Relaxed crystal structures

PdH6C4O4 (P21/m), relaxed in r2SCAN+rVV10:
{"group": "P2_1/m", "cell": {"a": 7.353, "b": 5.775, "c": 7.705, "beta": 97.21}, "sites": [["Pd", "2a", 0, 0, 0], ["H", "2e", 0.3534, 0.25, 0.5805], ["H", "2e", 0.543, 0.25, 0.3552], ["H", "4f", 0.1707, 0.0954, 0.46], ["H", "4f", 0.3989, 0.5965, 0.8287], ["C", "2e", 0.1132, 0.25, 0.7005], ["C", "2e", 0.2057, 0.25, 0.5377], ["C", "2e", 0.3344, 0.25, 0.1377], ["C", "2e", 0.5327, 0.25, 0.2124], ["O", "4f", 0.0814, 0.0539, 0.7634], ["O", "4f", 0.2595, 0.0538, 0.1099]]}

Zr3PtC (Cmcm), relaxed in r2SCAN+rVV10:
{"group": "Cmcm", "cell": {"a": 3.363, "b": 11.652, "c": 8.961}, "sites": [["Zr", "4c", 0, 0.0585, 0.25], ["Zr", "8f", 0, 0.3717, 0.0591], ["Pt", "4c", 0, 0.748, 0.25], ["C", "4a", 0, 0, 0]]}

C6H18B10O2 (P-1), relaxed in r2SCAN+rVV10:
{"group": "P-1", "cell": {"a": 7.04, "b": 7.424, "c": 11.699, "alpha": 84.46, "beta": 87.66, "gamma": 89.17}, "sites": [["C", "2i", 0.0276, 0.1887, 0.3685], ["C", "2i", 0.096, 0.6667, 0.6916], ["C", "2i", 0.2643, 0.9916, 0.0889], ["C", "2i", 0.3288, 0.6726, 0.6615], ["C", "2i", 0.376, 0.8793, 0.1761], ["C", "2i", 0.4049, 0.8208, 0.5751], ["H", "2i", 0.0455, 0.2138, 0.4577], ["H", "2i", 0.0328, 0.9452, 0.634], ["H", "2i", 0.0841, 0.3554, 0.1209], ["H", "2i", 0.0675, 0.2472, 0.909], ["H", "2i", 0.1331, 0.5837, 0.31], ["H", "2i", 0.167, 0.1876, 0.3245], ["H", "2i", 0.134, 0.0408, 0.1289], ["H", "2i", 0.1694, 0.5255, 0.5108], ["H", "2i", 0.2327, 0.9155, 0.017], ["H", "2i", 0.2216, 0.1682, 0.6699], ["H", "2i", 0.2448, 0.8868, 0.8072], ["H", "2i", 0.3064, 0.5503, 0.9869], ["H", "2i", 0.3139, 0.8441, 0.5018], ["H", "2i", 0.3495, 0.1083, 0.055], ["H", "2i", 0.4226, 0.9455, 0.6151], ["H", "2i", 0.3997, 0.3362, 0.2089], ["H", "2i", 0.4486, 0.5627, 0.3988], ["H", "2i", 0.4562, 0.2218, 0.458], ["B", "2i", 0.0213, 0.449, 0.7181], ["B", "2i", 0.051, 0.5859, 0.8316], ["B", "2i", 0.1375, 0.3606, 0.8428], ["B", "2i", 0.1978, 0.5081, 0.6099], ["B", "2i", 0.228, 0.313, 0.7044], ["B", "2i", 0.2436, 0.7311, 0.793], ["B", "2i", 0.2762, 0.5372, 0.8891], ["B", "2i", 0.3872, 0.3663, 0.811], ["B", "2i", 0.4227, 0.4594, 0.6662], ["B", "2i", 0.451, 0.5982, 0.7791], ["O", "2i", 0.3707, 0.8981, 0.2781], ["O", "2i", 0.4872, 0.7577, 0.1275]]}

Zr3PtC (Pnma), relaxed in r2SCAN+rVV10:
{"group": "Pnma", "cell": {"a": 6.405, "b": 8.928, "c": 6.226}, "sites": [["Pt", "4c", 0.0425, 0.25, 0.9796], ["C", "4b", 0, 0, 0.5], ["Zr", "4c", 0.477, 0.25, 0.0976], ["Zr", "8d", 0.287, 0.0502, 0.7137]]}
